Relaxed surfaces of Ti4BN2 (Cmcm)

Miller indices refer to the conventional cell with roughly a = 3.1 Å, b = 9.9 Å, c = 10.2 Å. A slab's termination, or an adsorbate's site, needn't be the most stable one. Unless it was free, the lattice is the bulk crystal's, which may come from another functional.

A (130) slab with N added as an adsorbate (8 B, 17 N and 32 Ti atoms), relaxed in RPBE with the first 32 atoms held:
57
Lattice="6.7936 0 0 0 10.3082 0 0 0 22.955" pbc="T T F"
B 1.797 7.731 6.18
Ti 4.03 7.731 6.193
N 4.62 5.816 6.586
Ti 6.688 6.378 6.557
Ti 6.688 9.085 6.557
N 4.62 9.646 6.586
N 0.556 0.665 6.943
N 0.556 4.489 6.943
Ti 2.568 5.221 6.961
Ti 2.568 10.241 6.961
Ti 5.321 1.12 7.314
Ti 5.321 4.034 7.314
B 3.445 2.577 7.394
Ti 1.151 2.577 7.488
Ti 1.986 7.731 8.394
B 6.53 7.731 8.435
Ti 4.603 6.373 8.737
Ti 4.603 9.09 8.737
N 2.566 5.808 8.909
N 2.566 9.655 8.909
Ti 0.53 0.009 9.118
Ti 0.53 5.146 9.118
N 5.28 0.649 9.299
N 5.28 4.506 9.299
Ti 3.248 1.204 9.502
Ti 3.248 3.95 9.502
B 1.316 2.577 9.747
Ti 5.874 2.577 9.797
B 4.467 7.731 10.708
Ti 6.704 7.731 10.658
Ti 2.536 6.358 10.953
Ti 2.536 9.104 10.953
N 0.5 5.799 11.153
N 0.52 9.654 11.152
Ti 5.275 0 11.333
Ti 5.253 5.159 11.326
N 3.243 0.656 11.566
N 3.206 4.506 11.56
Ti 1.206 1.216 11.715
Ti 1.153 3.929 11.728
B 6.026 2.574 12.041
Ti 3.788 2.588 12.154
Ti 4.64 7.738 12.946
Ti 0.428 6.266 13.138
B 2.345 7.682 13.051
Ti 0.519 9.136 13.127
Ti 3.26 0.095 13.541
Ti 3.166 5.149 13.5
N 5.222 5.844 13.462
N 5.284 9.607 13.484
N 1.244 0.629 13.87
Ti 6.052 1.122 13.871
Ti 5.796 3.904 13.927
N 1.093 4.512 13.86
Ti 1.825 2.626 14.246
N 3.726 3.456 14.339
B 4.155 2.103 14.495

A (130) slab (8 B, 16 N and 32 Ti atoms), relaxed in RPBE with the first 32 atoms held:
56
Lattice="6.7936 0 0 0 10.3082 0 0 0 22.955" pbc="T T F"
B 1.797 7.731 6.18
Ti 4.03 7.731 6.193
N 4.62 5.816 6.586
Ti 6.688 6.378 6.557
Ti 6.688 9.085 6.557
N 4.62 9.646 6.586
N 0.556 0.665 6.943
N 0.556 4.489 6.943
Ti 2.568 5.221 6.961
Ti 2.568 10.241 6.961
Ti 5.321 1.12 7.314
Ti 5.321 4.034 7.314
B 3.445 2.577 7.394
Ti 1.151 2.577 7.488
Ti 1.986 7.731 8.394
B 6.53 7.731 8.435
Ti 4.603 6.373 8.737
Ti 4.603 9.09 8.737
N 2.566 5.808 8.909
N 2.566 9.655 8.909
Ti 0.53 0.009 9.118
Ti 0.53 5.146 9.118
N 5.28 0.649 9.299
N 5.28 4.506 9.299
Ti 3.248 1.204 9.502
Ti 3.248 3.95 9.502
B 1.316 2.577 9.747
Ti 5.874 2.577 9.797
B 4.467 7.731 10.708
Ti 6.704 7.731 10.658
Ti 2.536 6.358 10.953
Ti 2.536 9.104 10.953
N 0.504 5.802 11.155
N 0.504 9.659 11.156
Ti 5.254 5.162 11.336
Ti 5.254 10.299 11.337
N 3.218 0.654 11.547
N 3.217 4.5 11.546
Ti 1.183 1.218 11.717
Ti 1.182 3.936 11.719
B 6.05 2.579 12.022
Ti 3.799 2.578 12.061
Ti 4.634 7.732 12.966
Ti 0.462 6.273 13.14
B 2.338 7.73 13.059
Ti 0.462 9.188 13.141
Ti 3.218 0.069 13.494
Ti 3.216 5.089 13.493
N 5.227 5.819 13.511
N 5.229 9.643 13.512
N 1.164 0.664 13.867
Ti 5.891 1.223 13.9
Ti 5.887 3.931 13.899
N 1.163 4.491 13.868
Ti 1.753 2.577 14.264
B 3.987 2.573 14.274

A (130) slab with H added as an adsorbate (8 B, 1 H, 16 N and 32 Ti atoms), relaxed in RPBE with the first 28 atoms held:
57
Lattice="6.7936 0 0 0 10.3082 0 0 0 22.955" pbc="T T F"
B 1.797 7.731 6.18
Ti 4.03 7.731 6.193
N 4.62 5.816 6.586
Ti 6.688 6.378 6.557
Ti 6.688 9.085 6.557
N 4.62 9.646 6.586
N 0.556 0.665 6.943
N 0.556 4.489 6.943
Ti 2.568 5.221 6.961
Ti 2.568 10.241 6.961
Ti 5.321 1.12 7.314
Ti 5.321 4.034 7.314
B 3.445 2.577 7.394
Ti 1.151 2.577 7.488
Ti 1.986 7.731 8.394
B 6.53 7.731 8.435
Ti 4.603 6.373 8.737
Ti 4.603 9.09 8.737
N 2.566 5.808 8.909
N 2.566 9.655 8.909
Ti 0.53 0.009 9.118
Ti 0.53 5.146 9.118
N 5.28 0.649 9.299
N 5.28 4.506 9.299
Ti 3.248 1.204 9.502
Ti 3.248 3.95 9.502
B 1.316 2.577 9.747
Ti 5.874 2.577 9.797
B 4.466 7.73 10.709
Ti 6.701 7.731 10.657
Ti 2.535 6.358 10.95
Ti 2.536 9.104 10.952
N 0.502 5.804 11.155
N 0.502 9.659 11.154
Ti 5.253 5.158 11.343
Ti 5.254 10.305 11.343
N 3.216 0.656 11.546
N 3.216 4.5 11.547
Ti 1.18 1.218 11.714
Ti 1.179 3.935 11.713
B 6.048 2.576 12.038
Ti 3.798 2.577 12.058
B 2.33 7.736 13.05
Ti 4.624 7.73 12.974
Ti 0.452 6.275 13.132
Ti 0.454 9.186 13.132
Ti 3.222 0.098 13.498
Ti 3.221 5.054 13.501
N 5.213 5.813 13.508
N 5.215 9.648 13.508
N 1.17 0.645 13.843
N 1.171 4.508 13.843
Ti 5.895 1.223 13.936
Ti 5.894 3.929 13.934
Ti 1.708 2.578 14.249
B 3.932 2.579 14.253
H 6.658 2.578 15.113

A (130) slab with H added as an adsorbate (8 B, 1 H, 16 N and 32 Ti atoms), relaxed in RPBE with the first 28 atoms held:
57
Lattice="6.7936 0 0 0 10.3082 0 0 0 22.955" pbc="T T F"
B 1.797 7.731 6.18
Ti 4.03 7.731 6.193
N 4.62 5.816 6.586
Ti 6.688 6.378 6.557
Ti 6.688 9.085 6.557
N 4.62 9.646 6.586
N 0.556 0.665 6.943
N 0.556 4.489 6.943
Ti 2.568 5.221 6.961
Ti 2.568 10.241 6.961
Ti 5.321 1.12 7.314
Ti 5.321 4.034 7.314
B 3.445 2.577 7.394
Ti 1.151 2.577 7.488
Ti 1.986 7.731 8.394
B 6.53 7.731 8.435
Ti 4.603 6.373 8.737
Ti 4.603 9.09 8.737
N 2.566 5.808 8.909
N 2.566 9.655 8.909
Ti 0.53 0.009 9.118
Ti 0.53 5.146 9.118
N 5.28 0.649 9.299
N 5.28 4.506 9.299
Ti 3.248 1.204 9.502
Ti 3.248 3.95 9.502
B 1.316 2.577 9.747
Ti 5.874 2.577 9.797
B 4.473 7.731 10.703
Ti 6.708 7.731 10.654
Ti 2.543 6.359 10.95
Ti 2.543 9.103 10.95
N 0.511 5.806 11.15
N 0.51 9.656 11.149
Ti 5.262 5.156 11.337
Ti 5.262 10.307 11.337
N 3.229 0.658 11.547
N 3.23 4.497 11.547
Ti 1.19 1.218 11.709
Ti 1.19 3.937 11.709
B 6.044 2.577 12.032
Ti 3.791 2.577 12.135
Ti 4.658 7.732 12.954
Ti 0.477 6.285 13.132
B 2.365 7.733 13.061
Ti 0.476 9.178 13.132
Ti 3.216 0.027 13.479
Ti 3.217 5.127 13.478
N 5.247 5.822 13.502
N 5.246 9.642 13.503
N 1.179 0.65 13.86
Ti 5.935 1.218 13.882
Ti 5.936 3.938 13.882
N 1.18 4.506 13.861
Ti 1.761 2.578 14.234
B 4.001 2.579 14.397
H 3.329 2.58 15.468

A (130) slab with OH added as an adsorbate (8 B, 1 H, 16 N, 1 O and 32 Ti atoms), relaxed in RPBE with the first 28 atoms held:
58
Lattice="6.7936 0 0 0 10.3082 0 0 0 22.955" pbc="T T F"
B 1.797 7.731 6.18
Ti 4.03 7.731 6.193
N 4.62 5.816 6.586
Ti 6.688 6.378 6.557
Ti 6.688 9.085 6.557
N 4.62 9.646 6.586
N 0.556 0.665 6.943
N 0.556 4.489 6.943
Ti 2.568 5.221 6.961
Ti 2.568 10.241 6.961
Ti 5.321 1.12 7.314
Ti 5.321 4.034 7.314
B 3.445 2.577 7.394
Ti 1.151 2.577 7.488
Ti 1.986 7.731 8.394
B 6.53 7.731 8.435
Ti 4.603 6.373 8.737
Ti 4.603 9.09 8.737
N 2.566 5.808 8.909
N 2.566 9.655 8.909
Ti 0.53 0.009 9.118
Ti 0.53 5.146 9.118
N 5.28 0.649 9.299
N 5.28 4.506 9.299
Ti 3.248 1.204 9.502
Ti 3.248 3.95 9.502
B 1.316 2.577 9.747
Ti 5.874 2.577 9.797
B 4.467 7.732 10.711
Ti 6.701 7.731 10.656
Ti 2.539 6.358 10.949
Ti 2.536 9.104 10.949
N 0.505 5.803 11.155
N 0.502 9.661 11.154
Ti 5.257 5.153 11.345
Ti 5.253 10.306 11.344
N 3.214 0.655 11.544
N 3.217 4.499 11.546
Ti 1.175 1.223 11.714
Ti 1.178 3.932 11.712
Ti 3.798 2.576 12.053
B 6.043 2.578 12.051
B 2.326 7.743 13.049
Ti 4.623 7.731 12.975
Ti 0.46 6.275 13.129
Ti 0.456 9.19 13.127
Ti 3.222 0.102 13.493
Ti 3.233 5.03 13.502
N 5.219 5.812 13.509
N 5.214 9.651 13.512
N 1.182 0.639 13.811
N 1.187 4.517 13.813
Ti 5.878 1.222 13.949
Ti 5.884 3.933 13.946
B 3.878 2.606 14.239
Ti 1.693 2.58 14.28
O 6.701 2.573 15.436
H 6.293 2.588 16.313

A (130) slab with N4Ti8 beyond the crystal's formula (8 B, 20 N and 40 Ti atoms), relaxed in r2SCAN:
68
Lattice="6.7297 0 0 0 10.212 0 0 0 25.1056" pbc="T T F"
Ti 3.928 7.659 7.501
N 4.528 5.724 7.841
Ti 6.498 6.268 7.771
Ti 6.498 9.049 7.771
N 4.528 9.594 7.841
Ti 2.544 0.096 8.249
N 0.516 0.668 8.198
N 0.516 4.438 8.198
Ti 2.544 5.01 8.249
Ti 5.25 1.148 8.587
B 3.35 2.553 8.638
Ti 5.25 3.958 8.587
Ti 1.071 2.553 8.782
Ti 1.976 7.659 9.439
B 6.472 7.659 9.566
Ti 4.524 6.298 9.931
Ti 4.524 9.02 9.931
N 2.51 5.741 10.118
N 2.51 9.577 10.118
Ti 0.51 0.01 10.326
Ti 0.51 5.096 10.326
N 5.211 0.649 10.546
N 5.211 4.457 10.546
Ti 3.2 1.213 10.754
Ti 3.2 3.893 10.754
B 1.284 2.553 11.015
Ti 5.806 2.553 11.043
Ti 6.651 7.659 11.806
B 4.431 7.659 11.852
Ti 2.49 6.286 12.11
Ti 2.49 9.032 12.11
N 0.479 5.75 12.334
N 0.479 9.568 12.334
Ti 5.182 0 12.553
Ti 5.182 5.106 12.553
N 3.156 0.644 12.772
N 3.156 4.462 12.772
Ti 1.145 1.18 12.996
Ti 1.145 3.926 12.996
Ti 3.713 2.553 13.3
B 5.934 2.553 13.253
B 2.351 7.659 14.09
Ti 4.558 7.659 14.062
Ti 0.434 6.319 14.351
Ti 0.434 8.999 14.351
N 5.153 5.755 14.559
N 5.153 9.563 14.559
Ti 3.125 5.116 14.78
Ti 3.125 10.202 14.78
N 1.124 0.635 14.988
N 1.124 4.471 14.988
Ti 5.84 1.192 15.174
Ti 5.84 3.914 15.174
B 3.893 2.553 15.539
Ti 1.658 2.553 15.667
Ti 2.564 7.659 16.324
Ti 5.114 6.254 16.518
B 0.284 7.659 16.468
Ti 5.114 9.064 16.518
Ti 1.091 5.202 16.857
N 3.119 5.774 16.908
N 3.119 9.544 16.908
Ti 1.091 10.116 16.857
N 5.837 0.618 17.265
Ti 3.867 1.163 17.335
Ti 3.867 3.943 17.335
N 5.837 4.488 17.265
Ti 6.437 2.553 17.605

A (130) slab with N4Ti8 beyond the crystal's formula (8 B, 20 N and 40 Ti atoms), relaxed in r2SCAN:
68
Lattice="6.7297 0 0 0 10.212 0 0 0 25.1056" pbc="T T F"
B 1.773 7.659 7.441
Ti 3.994 7.659 7.407
N 4.524 5.756 7.806
Ti 6.559 6.332 7.776
Ti 6.559 8.985 7.776
N 4.524 9.562 7.806
N 0.544 0.629 8.171
N 0.544 4.477 8.171
Ti 2.472 5.314 8.18
Ti 2.472 10.004 8.18
Ti 5.31 1.099 8.536
Ti 5.31 4.007 8.536
Ti 1.069 2.553 8.714
Ti 1.939 7.659 9.644
B 6.43 7.659 9.642
Ti 4.534 6.292 9.936
Ti 4.534 9.026 9.936
N 2.515 5.758 10.144
N 2.515 9.56 10.144
Ti 0.509 0.013 10.321
Ti 0.509 5.093 10.321
N 5.206 0.648 10.526
N 5.206 4.458 10.526
Ti 3.209 1.181 10.755
Ti 3.209 3.925 10.755
B 1.337 2.553 10.926
Ti 5.826 2.553 10.987
Ti 6.614 7.659 11.83
B 4.388 7.659 11.878
Ti 2.478 6.29 12.145
Ti 2.478 9.028 12.145
N 0.469 5.756 12.362
N 0.469 9.561 12.362
Ti 5.182 0 12.553
Ti 5.182 5.106 12.553
N 3.166 0.65 12.744
N 3.166 4.455 12.744
Ti 1.157 1.184 12.96
Ti 1.157 3.922 12.96
B 5.976 2.553 13.228
Ti 3.75 2.553 13.275
Ti 4.539 7.659 14.119
B 2.298 7.659 14.18
Ti 0.426 6.287 14.35
Ti 0.426 9.031 14.35
N 5.158 5.754 14.579
N 5.158 9.564 14.579
Ti 3.126 5.119 14.784
Ti 3.126 10.199 14.784
N 1.12 0.652 14.961
N 1.12 4.454 14.961
Ti 5.831 1.186 15.17
Ti 5.831 3.92 15.17
Ti 1.696 2.553 15.461
B 3.935 2.553 15.463
Ti 2.566 7.659 16.391
Ti 5.055 6.205 16.57
Ti 5.055 9.113 16.57
Ti 1.163 0.208 16.926
Ti 1.163 4.898 16.926
N 3.091 5.735 16.935
N 3.091 9.583 16.935
N 5.841 0.65 17.3
Ti 3.806 1.226 17.329
Ti 3.806 3.879 17.329
N 5.841 4.456 17.3
B 1.862 2.553 17.665
Ti 6.37 2.553 17.698

A (130) slab with N8Ti16 beyond the crystal's formula (6 B, 20 N and 40 Ti atoms), relaxed in r2SCAN:
66
Lattice="6.7297 0 0 0 10.212 0 0 0 25.1056" pbc="T T F"
Ti 3.912 7.659 7.528
N 4.501 5.717 7.859
Ti 6.474 6.292 7.94
Ti 6.474 9.026 7.94
N 4.501 9.601 7.859
N 0.497 0.669 8.227
N 0.497 4.437 8.227
Ti 2.518 0.105 8.268
Ti 2.518 5.001 8.268
Ti 5.23 1.146 8.593
Ti 5.23 3.96 8.593
B 3.329 2.553 8.665
Ti 1.05 2.553 8.787
Ti 1.955 7.659 9.512
Ti 4.485 6.273 9.929
Ti 4.485 9.045 9.929
N 2.496 5.715 10.129
N 2.496 9.603 10.129
Ti 0.517 0.14 10.365
Ti 0.517 4.966 10.365
N 5.186 0.668 10.567
N 5.186 4.438 10.567
Ti 3.194 1.22 10.803
Ti 3.194 3.886 10.803
B 1.245 2.553 11.028
Ti 5.763 2.553 11.094
Ti 6.648 7.659 11.632
B 4.437 7.659 11.776
Ti 2.464 6.285 12.099
Ti 2.464 9.033 12.099
N 0.463 5.758 12.304
N 0.463 9.56 12.304
Ti 5.182 0 12.553
Ti 5.182 5.106 12.553
N 3.172 0.652 12.801
N 3.172 4.454 12.801
Ti 1.171 1.179 13.007
Ti 1.171 3.927 13.007
B 5.928 2.553 13.329
Ti 3.716 2.553 13.473
Ti 4.601 7.659 14.012
B 2.39 7.659 14.078
Ti 0.441 6.326 14.303
Ti 0.441 8.992 14.303
N 5.179 5.774 14.538
N 5.179 9.544 14.538
Ti 3.117 5.246 14.74
Ti 3.117 10.072 14.74
N 1.139 0.609 14.977
N 1.139 4.497 14.977
Ti 5.88 1.167 15.176
Ti 5.88 3.939 15.176
Ti 1.68 2.553 15.594
Ti 2.585 7.659 16.319
B 0.306 7.659 16.441
Ti 5.134 6.252 16.512
Ti 5.134 9.066 16.512
Ti 1.117 5.211 16.837
Ti 1.117 10.107 16.837
N 3.137 5.775 16.879
N 3.137 9.543 16.879
N 5.863 0.611 17.247
Ti 3.89 1.186 17.165
Ti 3.89 3.92 17.165
N 5.863 4.495 17.247
Ti 6.452 2.553 17.577

A (001) slab (2 B, 4 N and 8 Ti atoms), relaxed in RPBE with the first 8 atoms held:
14
Lattice="3.0732 0 0 1.5366 4.9903 0 0 0 23.6228" pbc="T T F"
Ti 1.537 2.389 6.178
N 3.073 3.656 6.55
Ti 1.537 4.945 7.328
N 1.537 1.368 7.923
Ti 3.073 2.692 8.483
Ti 1.537 0.571 9.869
B 1.537 3.922 9.869
Ti 3.073 2.692 11.254
N 1.537 1.366 11.802
Ti 1.537 4.976 12.444
N 3.073 3.624 13.101
Ti 1.537 2.245 13.655
B 3.073 0.909 14.627
Ti 3.073 4.457 14.933

A (001) slab with CO added as an adsorbate (4 B, 1 C, 8 N, 1 O and 16 Ti atoms), relaxed in RPBE with the first 16 atoms held:
30
Lattice="1.5366 4.9903 0 -6.1464 0 0 0 0 23.6228" pbc="T T F"
Ti -4.61 2.389 6.178
Ti -1.537 2.389 6.178
N -3.073 3.656 6.55
N 0 3.656 6.55
Ti -4.61 4.945 7.328
Ti -1.537 4.945 7.328
N -4.61 1.368 7.923
N -1.537 1.368 7.923
Ti -3.073 2.692 8.483
Ti 0 2.692 8.483
Ti -4.61 0.571 9.869
Ti -1.537 0.571 9.869
B -4.61 3.922 9.869
B -1.537 3.922 9.869
Ti -3.073 2.692 11.254
Ti 0 2.692 11.254
N -4.606 1.338 11.753
N -1.539 1.346 11.812
Ti -4.589 4.984 12.466
Ti -1.548 4.966 12.475
N -3.068 3.618 13.133
N -0.006 3.621 13.125
Ti -4.611 2.267 13.577
Ti -1.537 2.203 13.687
B 0.1 0.938 14.76
B -3.176 0.969 14.883
Ti 0.018 4.389 14.994
Ti -3.118 4.258 15.055
C -4.649 1.468 15.418
O -4.675 2.921 15.778

A (001) slab with CO added as an adsorbate (4 B, 1 C, 8 N, 1 O and 16 Ti atoms), relaxed in RPBE with the first 16 atoms held:
30
Lattice="1.5366 4.9903 0 -6.1464 0 0 0 0 23.6228" pbc="T T F"
Ti -4.61 2.389 6.178
Ti -1.537 2.389 6.178
N -3.073 3.656 6.55
N 0 3.656 6.55
Ti -4.61 4.945 7.328
Ti -1.537 4.945 7.328
N -4.61 1.368 7.923
N -1.537 1.368 7.923
Ti -3.073 2.692 8.483
Ti 0 2.692 8.483
Ti -4.61 0.571 9.869
Ti -1.537 0.571 9.869
B -4.61 3.922 9.869
B -1.537 3.922 9.869
Ti -3.073 2.692 11.254
Ti 0 2.692 11.254
N -4.61 1.345 11.78
N -1.535 1.364 11.813
Ti -6.146 0 12.425
Ti -3.051 0 12.442
N -3.064 3.656 13.013
N 0.005 3.614 13.114
Ti -4.615 2.22 13.679
Ti -1.569 2.25 13.738
B -0.009 0.862 14.514
B -3.003 0.892 14.877
Ti -3.068 4.404 14.883
Ti 0.157 4.34 14.971
C -3.132 2.32 15.368
O -4.31 3.047 15.736
